Relaxed surfaces of ZrCo2 (Fd-3m)

Miller indices refer to the conventional cell with roughly a = 6.9 Å. A slab's termination, or an adsorbate's site, needn't be the most stable one. Unless it was free, the lattice is the bulk crystal's, which may come from another functional.

A (311) slab (16 Co and 8 Zr atoms, net moment 12.9 μB), relaxed in RPBE with the first 13 atoms held:
24
Lattice="4.9301 0 0 -2.4651 8.1757 0 0 0 22.6205" pbc="T T F"
Zr 1.233 2.585 6.298
Co 3.698 0.924 6.603
Co 0.057 5.155 6.648
Co 2.408 5.155 6.648
Zr -1.233 7.715 6.713
Co 3.698 3.288 7.491
Zr 1.233 7.061 8.352
Co 0 1.486 8.615
Co 2.465 1.486 8.615
Co -1.233 5.574 8.615
Zr 1.233 4.088 8.878
Co -1.233 7.804 9.666
Zr 3.698 3.345 10.454
Co 1.233 1.847 10.707
Co -0.034 5.944 10.777
Co 2.499 5.944 10.777
Zr 3.698 0.333 10.975
Co 1.233 4.123 11.82
Co -0.021 2.298 12.738
Co 2.486 2.298 12.738
Zr -1.233 7.884 12.678
Co 1.233 6.306 12.826
Zr -1.233 4.754 13.135
Co 3.698 0.353 13.52

A (311) slab (16 Co and 8 Zr atoms, net moment 12.9 μB), relaxed in RPBE with the first 13 atoms held:
24
Lattice="4.9301 0 0 -2.4651 8.1757 0 0 0 22.6205" pbc="T T F"
Co 3.698 0.337 6.591
Zr -1.233 4.766 7.02
Co 1.233 6.304 7.339
Co -0.022 2.294 7.372
Co 2.487 2.294 7.372
Zr -1.233 7.877 7.467
Co 1.233 4.088 8.352
Zr 3.698 0.372 9.141
Co 1.233 1.858 9.403
Co 0 5.946 9.403
Co 2.465 5.946 9.403
Zr 3.698 3.345 9.666
Co -1.233 7.804 10.454
Zr 1.233 4.099 11.26
Co -1.233 5.57 11.486
Co 0.028 1.493 11.568
Co 2.437 1.493 11.568
Zr 1.233 7.096 11.77
Co 3.698 3.3 12.649
Zr -1.233 7.71 13.436
Co 0.058 5.181 13.466
Co 2.408 5.181 13.466
Co 3.698 0.943 13.555
Zr 1.233 2.606 13.855

A (311) slab with N added as an adsorbate (16 Co, 1 N and 8 Zr atoms, net moment 14 μB), relaxed in RPBE with the first 13 atoms held:
25
Lattice="4.9301 0 0 -2.4651 8.1757 0 0 0 22.6205" pbc="T T F"
Co 3.698 0.337 6.591
Zr -1.233 4.766 7.02
Co 1.233 6.304 7.339
Co -0.022 2.294 7.372
Co 2.487 2.294 7.372
Zr -1.233 7.877 7.467
Co 1.233 4.088 8.352
Zr 3.698 0.372 9.141
Co 1.233 1.858 9.403
Co 0 5.946 9.403
Co 2.465 5.946 9.403
Zr 3.698 3.345 9.666
Co -1.233 7.804 10.454
Zr 1.228 4.08 11.288
Co 2.479 1.504 11.527
Co -1.255 5.587 11.479
Co 0.066 1.479 11.595
Zr 1.193 7.134 11.797
Co 3.703 3.316 12.612
Co 2.365 5.15 13.443
Co 0.005 5.219 13.441
Co 3.701 1.032 13.619
Zr -1.309 7.714 13.635
Zr 1.214 2.604 13.999
N 2.193 0.948 14.665
